Relaxed structures: amorphous Ge44Te24Se18S14

A learned potential made each cell by melting and quenching, and DFT then relaxed it at 0 K.

A cell of the glass, with its volume free (44 Ge, 14 S, 18 Se and 24 Te atoms), relaxed in r2SCAN+rVV10:
100
Lattice="14.2224 0 0 0 14.2224 0 0 0 14.2224" pbc="T T T"
Te 7.373 12.496 0.361
Se 12.945 10.762 0.535
Te 0.816 14.204 0.465
Ge 6.767 3.138 0.612
Ge 10.239 12.757 0.647
Se 2.324 3.729 0.746
Ge 0.2 2.514 0.928
S 8.445 4.561 1.075
Te 0.359 7.055 1.062
Se 6.911 8.846 1.052
Se 10.482 7.497 1.179
Te 2.953 10.62 1.163
Ge 7.539 0.825 1.286
Ge 2.834 7.99 1.314
Te 10.253 1.263 1.438
S 4.407 0.695 1.636
Ge 10.735 9.922 1.655
S 5.565 4.11 2.285
Ge 3.854 2.694 2.35
Ge 8.034 10.321 2.776
Ge 13.573 10.928 2.803
Ge 12.587 7.163 3.135
Te 13.438 3.303 3.174
Ge 1.38 4.933 3.21
Se 3.762 7.205 3.368
Ge 1.677 10.469 3.419
S 13.097 12.99 3.584
S 12.042 9.484 3.716
Te 7.829 13.998 3.68
S 8.666 8.486 4.25
Te 5.688 10.624 4.198
S 2.875 2.918 4.349
S 2.321 12.253 4.597
Ge 2.177 8.421 4.72
Ge 6.508 1.788 4.925
Se 8.474 3.366 4.954
Te 0.135 6.812 5.137
Ge 6.498 8.231 5.304
Ge 0.302 12.861 5.343
Se 11.417 1.128 5.438
Te 10.37 6.278 5.842
Ge 4.524 3.791 5.884
Te 9.43 12.104 5.953
Se 0.998 0.657 6.33
Ge 7.641 5.318 6.299
Ge 9.754 9.252 6.276
S 3.044 5.611 6.406
Ge 6.834 11.387 6.62
Ge 9.932 2.491 6.757
Ge 13.148 1.559 6.96
Te 3.265 9.207 6.966
Te 13.441 11.201 6.998
Se 13.608 3.899 7.057
Te 6.882 0.45 7.28
Ge 4.731 6.971 7.406
Ge 11.32 4.522 7.465
Se 7.51 9.029 7.524
S 3.647 2.564 7.728
Ge 2.072 4.878 8.498
Ge 9.717 12.953 8.539
Te 0.527 7.338 8.741
Ge 8.942 1.524 8.834
Ge 5.531 2.113 8.815
Te 7.411 4.043 8.888
Se 5.417 11.991 9.307
Ge 12.978 12.432 9.254
Te 12.432 0.826 9.365
Ge 5.101 9.534 9.519
S 11.037 5.393 9.553
Se 11.007 11.148 9.613
Te 4.061 6.054 10.071
Ge 7.659 12.474 10.056
Ge 2.587 13.299 10.211
Ge 13.009 6.169 10.358
Se 1.989 1.401 10.892
S 3.017 9.67 10.87
Ge 2.033 7.522 11.088
S 7.571 0.285 11.171
Ge 5.467 1.034 11.188
Te 0.201 4.157 11.229
Te 0.344 12.069 11.371
Se 6.502 9.207 11.623
Se 12.425 7.988 11.822
Ge 14.19 0.498 12.055
S 9.324 2.944 12.13
Se 8.463 6.521 12.237
Ge 7.809 11.207 12.191
Te 10.951 13.525 12.347
Te 4.236 13.139 12.46
Te 5.333 3.295 12.594
Se 9.811 10.021 12.766
Ge 0.265 8.649 12.899
Ge 4.348 9.609 12.875
Ge 10.932 1.729 13.153
Ge 12.974 3.159 13.179
Ge 9.585 4.766 13.377
Te 4.161 7.001 13.575
Ge 3.187 1.164 13.731
Ge 8.76 8.18 13.941
Se 11.845 5.067 14.067

A cell of the glass, with its volume free (44 Ge, 14 S, 18 Se and 24 Te atoms), relaxed in r2SCAN+rVV10:
100
Lattice="14.2042 0 0 0 14.2042 0 0 0 14.2042" pbc="T T T"
Se 2.972 3.269 0.097
Ge 8.234 13.355 0.235
Ge 1.446 11.836 0.252
Ge 7.765 3.8 0.574
S 10.181 12.275 0.551
S 3.788 9.052 0.673
Ge 9.338 7.437 0.817
Te 6.229 6.078 0.852
Se 12.229 1.63 1.16
Ge 1.483 6.599 1.158
Ge 14.107 0.203 1.32
S 13.813 5.303 1.401
Te 11.552 8.842 1.549
S 13.62 12.202 1.498
Te 7.169 9.779 1.578
Te 5.768 2.198 1.774
Ge 9.572 10.671 2.027
Ge 7.364 0.212 2.334
S 2.848 12.103 2.298
Ge 3.145 9.861 2.632
Se 3.066 5.79 2.738
Te 0.712 9.017 2.963
Se 0.997 0.7 3.326
Te 9.321 1.359 3.417
Te 9.684 5.672 3.441
S 6.226 12.87 3.494
Ge 11.053 13.372 3.458
Ge 13.771 5.591 3.651
Ge 11.846 7.176 3.662
Ge 0.847 12.393 3.695
Se 9.678 11.43 4.202
S 4.47 9.327 4.295
Ge 1.764 6.466 4.657
Te 12.499 3.609 4.833
S 5.243 5.292 5.037
Se 4.413 1.524 5.14
Se 7.446 8.606 5.181
Ge 5.881 13.828 5.481
S 12.023 13.794 5.535
Ge 9.216 7.085 5.591
Ge 6.512 3.311 5.665
Ge 2.644 9.004 5.783
Te 11.487 8.198 6.048
Ge 6.265 6.815 6.226
Se 2.251 4.459 6.276
Te 2.418 11.722 6.368
Se 7.82 0.474 6.532
Ge 0.223 3.29 6.479
Te 0.758 0.78 7.046
Ge 4.852 12.197 7.096
Se 8.16 5.686 7.222
S 9.602 11.495 7.425
Ge 11.254 12.971 7.417
Ge 3.59 2.16 7.466
Te 4.422 7.903 7.799
S 5.806 3.288 7.993
Te 0.26 7.893 8.306
Se 10.581 0.912 8.575
Ge 6.767 1.249 8.553
S 13.593 3.927 8.598
Ge 5.595 10.19 8.652
Te 13.255 12.119 8.762
Te 4.488 14.033 8.926
Ge 0.167 1.834 9.336
Ge 1.326 5.356 9.309
Te 7.813 8.932 9.334
Ge 12.07 9.639 9.339
Ge 9.704 10.822 9.657
Te 11.034 6.647 10.047
S 2.003 11.35 10.107
Ge 12.27 0.943 10.314
Ge 1.014 9.338 10.326
Te 7.755 12.625 10.265
Ge 8.595 1.077 10.421
Se 8.361 4.056 10.584
Te 2.238 2.382 10.737
Ge 4.034 10.516 10.722
Te 5.015 5.318 11.401
Te 2.953 8.201 11.618
Se 13.229 9.661 11.612
Se 11.722 2.793 11.739
Ge 9.114 6.037 11.729
Se 5.817 1.491 11.902
Te 0.47 5.743 11.916
Se 12.047 13.405 11.908
Ge 6.822 3.582 12.381
Ge 12.318 7.181 12.387
Ge 6.818 7.051 12.568
Ge 6.997 11.977 12.699
Te 4.418 12.255 12.664
Se 9.695 9.018 12.876
Ge 0.784 3.055 12.957
Ge 7.425 9.558 13.146
Ge 11.293 1.014 13.279
S 9.034 1.041 13.43
Se 1.258 0.029 13.6
Ge 4.307 1.105 13.904
Te 10.445 5.221 13.859
Ge 3.76 5.585 13.858
Ge 1.562 8.897 14.138

A cell of the glass, with its volume free (44 Ge, 14 S, 18 Se and 24 Te atoms), relaxed in r2SCAN+rVV10:
100
Lattice="14.233 0 0 0 14.233 0 0 0 14.233" pbc="T T T"
Se 9.242 10.947 0.036
Ge 8.167 13.313 0.013
Ge 1.13 10.775 0.247
Se 5.521 4.681 0.581
Ge 6.5 2.564 0.722
Se 2.111 6.279 0.71
Ge 0.372 3.856 1.094
Ge 3.551 3.193 1.243
Te 12.743 12.048 1.27
S 10.16 7.704 1.427
Se 12.579 2.032 1.54
Ge 7.772 7.356 1.537
Ge 8.776 2.379 1.614
Ge 4.279 8.897 1.555
S 4.992 1.383 1.801
Ge 7.829 9.877 1.772
Se 1.799 0.153 1.921
Te 5.698 11.299 1.873
Ge 0.478 7.697 2.214
Ge 13.687 0.039 2.283
Te 9.36 14.219 2.304
Te 12.858 5.518 2.391
Te 2.08 10.122 2.646
Te 9.115 4.191 3.436
Ge 10.479 8.684 3.412
S 9.191 10.491 3.472
Se 12.728 9.419 3.872
Te 2.154 4.534 4.048
Ge 1.334 6.937 4.506
Ge 13.261 0.292 4.739
Ge 5.331 12.19 4.841
S 1.037 1.368 5.195
Te 5.394 7.983 5.219
Se 10.283 7.192 5.274
S 7.372 13.121 5.276
Ge 8.524 2.951 5.605
Ge 12.403 8.105 5.837
Te 0.214 12.258 5.835
Se 6.247 2.303 5.931
S 10.811 12.318 5.919
S 9.635 1.075 6.013
Se 12.334 3.569 6.123
S 13.979 6.572 6.123
Ge 2.974 7.742 6.145
Ge 0.751 3.516 6.172
Ge 5.928 10.287 6.417
Ge 11.828 1.168 6.744
Ge 8.697 12.015 6.702
Se 8.218 9.742 6.84
Te 3.768 13.946 6.822
Se 8.953 4.644 7.244
Ge 5.603 5.475 7.325
Ge 12.391 11.596 7.324
Ge 1.164 0.129 7.461
S 3.234 6.086 7.72
Se 2.302 9.412 7.653
Se 12.353 9.316 7.9
Ge 6.411 1.992 8.314
Ge 12.392 3.893 8.581
S 5.172 10.608 8.58
Se 8.637 12.936 8.912
Ge 8.596 3.04 8.97
Ge 5.072 14.228 9.025
Se 4.906 3.693 9.139
Te 0.502 2.895 9.298
Te 11.67 6.291 9.283
Te 6.595 7.288 9.282
Ge 3.326 7.895 9.374
Ge 6.44 12.203 9.492
Se 12.363 12.604 9.47
Te 10.91 2.044 9.711
Ge 0.692 12.85 9.882
Ge 9.048 6.408 10.134
S 3.403 0.683 10.346
Te 0.969 6.995 10.601
Te 9.808 9.743 10.574
S 8.195 4.32 10.838
Ge 5.918 5.135 11
Se 1.098 10.753 10.978
Ge 1.737 4.332 11.329
Ge 12.895 10.364 11.296
Se 6.336 11.836 11.848
Ge 9.885 7.516 12.221
Te 0.087 0.082 12.268
Ge 8.014 10.216 12.317
Te 6.685 1.632 12.411
Ge 4.183 0.962 12.461
Te 10.223 13.907 12.47
Te 13.587 4.36 12.737
Ge 12.398 12.458 12.864
Ge 1.547 7.718 13.101
Te 7.211 7.781 13.114
Te 3.439 9.551 13.207
Ge 11.945 1.999 13.267
S 2.766 2.435 13.263
S 3.903 13.187 13.429
Te 13.421 8.678 13.816
Te 9.91 3.736 13.897
Ge 1.782 13.179 14.09
Ge 11.849 6.094 14.204

A cell of the glass, with its volume free (44 Ge, 14 S, 18 Se and 24 Te atoms), relaxed in r2SCAN+rVV10:
100
Lattice="14.1292 0 0 0 14.1292 0 0 0 14.1292" pbc="T T T"
Te 12.515 5.865 0.164
Ge 5.155 13.556 0.181
Te 7.326 8.426 0.347
S 13.543 2.35 0.389
Ge 11.752 10.1 0.503
Te 9.723 3.084 0.587
Te 7.64 0.184 0.694
Ge 1.916 6.57 0.74
Se 3.506 0.857 1.055
Ge 6.914 2.91 1.079
Se 0.25 12.761 1.15
S 4.158 5.47 1.271
Se 5.103 11.394 1.298
Ge 9.765 5.582 1.648
Se 9.737 11.056 1.616
Ge 13.596 0.697 1.913
Se 2.878 8.78 1.926
Ge 5.2 7.482 2.423
Te 12.978 8.974 2.544
Ge 8.936 8.818 2.59
S 11.588 0.307 2.788
Ge 5.143 1.63 2.754
Se 1.04 5.333 2.803
Ge 10.411 2.21 2.982
Te 7.273 5.052 3.016
Ge 3.08 11.988 3.037
Ge 6.863 12.163 2.972
Se 1.12 1.665 3.321
Ge 3.317 5.005 3.325
Se 6.847 9.731 3.919
Te 11.256 4.474 4.012
Ge 2.378 8.341 4.24
Te 8.512 1.128 4.35
Se 3.941 3.025 4.393
Ge 12.38 10.934 4.371
Te 4.93 13.597 4.457
S 0.345 12.509 4.683
Se 4.202 6.723 4.781
Ge 0.122 7.203 4.785
Ge 8.903 5.324 5.208
Se 3.333 10.423 5.18
Ge 0.573 0.544 5.349
Se 12.857 1.904 5.906
Se 13.854 9.581 6.045
Ge 8.509 2.977 6.202
Ge 7.409 10.449 6.232
S 10.89 13.015 6.183
S 9.621 9.78 6.316
Ge 1.456 11.561 6.64
Te 1.169 5.789 6.931
Ge 7.14 12.913 7.04
Te 6.162 2.14 7.069
Te 11.505 6.701 7.155
Te 2.269 0.488 7.275
Ge 11.62 0.607 7.448
S 6.271 8.902 7.452
Ge 10.417 11.417 7.669
Ge 13.068 4.511 8.062
Ge 13.23 8.481 8.143
S 5.208 12.406 8.199
Te 10.011 2.432 8.327
Se 8.31 5.624 8.46
S 4.518 5.88 8.462
Ge 9.468 7.843 8.775
Ge 5.187 10.28 8.879
Ge 0.35 1.57 9.09
Se 8.712 12.377 9.055
S 12.893 13.963 9.064
Ge 2.89 4.361 9.213
Te 2.633 9.985 9.354
Ge 6.26 2.828 9.516
Te 11.98 10.388 9.466
Ge 6.296 5.246 9.586
Ge 0.967 7.341 9.643
S 13.221 5.814 10.18
Ge 8.671 10.064 10.306
Se 4.116 2.393 10.395
Se 2.744 5.747 11.322
Te 6.097 9.696 11.253
S 12.153 2.89 11.371
Te 10.083 6.859 11.417
Te 1.203 0.453 11.528
Te 7.865 2.248 11.518
Ge 0.637 11.727 11.452
Te 14.062 8.741 11.912
Ge 13.38 4.626 12.088
Ge 3.25 9.425 12.067
S 5.168 13.544 12.112
Ge 7.501 13.598 12.066
Te 6.023 5.768 12.192
S 9.811 10.67 12.215
Ge 13.06 1.244 12.594
Ge 5.51 3.038 12.794
Te 11.177 13.666 12.773
Te 1.701 4.027 12.871
Ge 11.802 8.084 13.055
Se 2.474 11.434 13.091
Ge 8.434 6.186 13.427
Ge 13.046 11.922 13.396
Ge 8.093 11.048 13.657

A cell of the glass, with its volume free (44 Ge, 14 S, 18 Se and 24 Te atoms), relaxed in r2SCAN+rVV10:
100
Lattice="14.1277 0 0 0 14.1277 0 0 0 14.1277" pbc="T T T"
Ge 9.43 8.217 0.061
Ge 9.276 1.884 0.194
Te 5.974 3.116 0.29
Te 2.667 5.949 0.258
Te 12.112 1.863 0.353
Ge 13.098 9.99 0.418
Te 9.138 5.72 0.871
Ge 0.262 4.654 0.986
Ge 2.513 11.363 1.016
Ge 12.055 13.495 1.11
Te 9.335 13.362 1.271
Te 13.046 6.867 1.549
Te 4.979 0.091 1.658
S 4.338 10.274 1.726
Ge 2.298 13.693 2.043
S 0.765 10.269 2.155
Te 9.788 9.463 2.279
Te 5.72 7.034 2.556
Ge 1.249 8.014 2.579
Ge 11.199 3.58 2.726
Ge 3.599 4.439 3.056
Se 12.96 13.011 3.249
Ge 0.296 1.555 3.326
Se 8.893 2.589 3.313
Se 1.066 4.151 3.439
Ge 8.585 7.191 3.386
Ge 5.136 11.779 3.38
Ge 9.55 0.287 3.779
Ge 3.665 8.178 3.892
Te 4.696 1.987 4.068
S 2.896 12.446 4.063
Se 12.366 2.42 4.626
Te 10.723 5.746 4.571
Ge 11.713 0.027 5.073
Se 3.634 5.907 5.116
Te 13.961 7.557 5.062
Ge 3.197 0.218 5.277
Te 7.627 13.54 5.327
Se 1.057 1.045 5.642
Ge 9.341 3.677 5.732
Se 6.982 4.632 5.742
Ge 1.291 5.234 5.776
Te 5.061 9.876 5.85
Te 11.003 10.736 5.893
S 8.323 8.111 6.126
Ge 8.835 11.807 6.908
Ge 5.983 2.297 6.966
Ge 11.524 6.255 7.221
Ge 10.358 8.541 7.193
Ge 7.747 6.236 7.329
Se 1.186 10.657 7.381
Ge 0.604 8.331 7.505
Te 4.313 13.604 7.46
Se 3.921 3.44 7.753
Ge 3.354 9.76 7.812
Ge 7.215 10.011 7.976
Ge 9.64 1.665 8.147
S 13.587 13.799 8.119
Te 13.208 3.275 8.226
Se 2.713 7.458 8.174
S 9.582 5.383 8.287
Ge 2.85 1.469 8.634
Se 5.957 7.079 8.634
Se 9.641 13.236 8.826
S 7.499 2.338 8.913
S 9.277 9.118 9.211
Te 13.11 7.428 9.534
Ge 11.992 13.086 9.472
Ge 0.276 1.278 9.687
Ge 4.024 10.834 10.04
Se 12.628 10.862 9.953
Te 6.464 11.795 10.129
Ge 12.97 4.837 10.246
S 4.303 1.19 10.469
Ge 10.429 1.921 10.562
Te 1.864 12.384 10.836
Ge 10.65 9.929 10.889
Ge 5.543 6.51 11.026
S 3.832 4.586 11.15
Ge 6.708 2.655 11.189
Se 12.106 0.367 11.399
Se 7.587 5.22 11.447
Ge 2.048 6.34 11.627
Te 10.85 4.233 11.65
S 3.804 9.411 11.786
Se 8.604 1.092 11.992
Ge 3.294 0.134 12.116
Se 0.297 4.701 12.09
S 9.757 11.513 12.146
Te 11.349 7.949 12.437
Ge 7.544 11.163 12.72
Se 7.463 8.633 12.827
S 0.439 9.152 12.845
Ge 2.129 10.53 12.821
Ge 3.667 3.746 13.265
Te 5.153 12.921 13.255
Te 1.856 1.79 13.541
Ge 6.793 5.513 13.749
S 13.256 12.31 13.812
Ge 5.282 7.636 14.069

A cell of the glass, with its volume free (44 Ge, 14 S, 18 Se and 24 Te atoms), relaxed in r2SCAN+rVV10:
100
Lattice="14.1339 0 0 0 14.1339 0 0 0 14.1339" pbc="T T T"
Ge 7.499 6.881 0.106
Ge 11.927 0.953 0.233
Se 10.12 9.553 0.267
Te 8.21 2.887 0.582
Ge 12.35 6.542 0.651
S 6.151 8.754 0.682
S 12.11 13.027 1.034
Te 1.319 1.994 1.201
Se 5.832 5.253 1.19
Ge 3.612 6.377 1.243
Ge 13.011 2.906 1.298
S 4.573 1.656 1.388
Ge 10.12 7.437 1.647
Ge 2.271 10.105 1.755
Te 13.784 10.114 1.82
Te 8.02 10.976 2.292
Ge 7.399 0.911 2.362
Se 14 6.369 2.39
Te 2.75 12.5 2.66
Se 9.826 0.6 3.124
Ge 12.973 4.422 3.244
Ge 4.346 2.61 3.406
Te 2.914 4.767 3.423
Te 3.387 8.48 3.458
Ge 0.122 12.152 3.574
S 11.183 8.256 3.682
Se 7.682 7.22 3.848
Ge 9.43 12.508 3.775
Te 10.391 4.409 3.93
Te 6.856 3.013 4.076
Ge 4.641 10.746 4.32
Ge 7.013 9.552 4.387
Te 13.088 0.932 4.538
Se 11.459 11.456 4.607
S 3.095 1.226 4.695
Ge 9.845 6.907 4.766
Se 14.091 4.171 5.366
Ge 0.885 10.706 5.69
Ge 1.204 1.894 5.942
Ge 8.185 12.42 5.864
Te 5.939 13.63 5.918
Ge 3.221 6.075 5.993
S 0.459 8.409 6.099
Ge 12.011 13.258 6.072
Ge 11.77 3.095 6.16
Se 5.624 6.549 6.183
S 8.089 10.218 6.328
Te 3.318 10.757 6.829
Ge 6.73 1.988 6.852
Ge 9.806 13.766 7.133
S 9.102 1.706 7.334
Ge 10.214 6.932 7.262
Ge 2.566 8.2 7.465
Te 2.979 3.934 7.635
Te 13.635 11.926 7.698
S 11.377 5.095 7.899
Te 11.261 9.189 7.956
Ge 13.487 7.849 8.074
Se 2.774 0.33 8.296
Ge 13.766 5.276 8.259
Ge 5.838 6.566 8.514
Te 13.242 1.696 8.616
Se 8.302 6.151 8.695
S 9.72 12.619 9.165
Ge 4.796 4.481 9.413
Se 4.795 8.559 9.391
Te 6.058 12.295 9.433
Ge 0.762 13.758 9.511
Te 1.026 8.92 9.783
Te 6.381 2.576 9.908
Ge 8.016 0.024 10.218
Ge 3.895 13.613 10.209
Te 8.535 9.808 10.523
S 13.988 5.184 10.656
Ge 12.02 1.092 10.814
Ge 1.755 3.619 10.941
Ge 8.673 7.292 10.851
Ge 5.974 10.031 10.919
Se 2.663 11.804 11.067
Ge 11.011 12.946 11.08
Se 10.13 2.465 11.204
Se 3.517 5.463 11.214
S 10.808 6.944 11.421
Te 12.712 10.97 11.517
Ge 1.178 6.856 11.645
S 3.884 0.839 11.941
Se 6.873 6.263 11.901
Se 13.622 1.027 12.58
Ge 11.443 8.81 12.598
Te 8.864 13.043 12.693
S 13.447 7.918 13.222
Ge 3.098 13.12 13.245
Ge 9.733 1.39 13.308
Ge 5.181 10.077 13.32
Te 2.65 9.413 13.402
Te 2.244 4.071 13.718
Se 12.244 4.379 13.73
Ge 5.201 3.234 13.82
Se 5.476 12.331 13.852
Ge 13.957 12.22 14
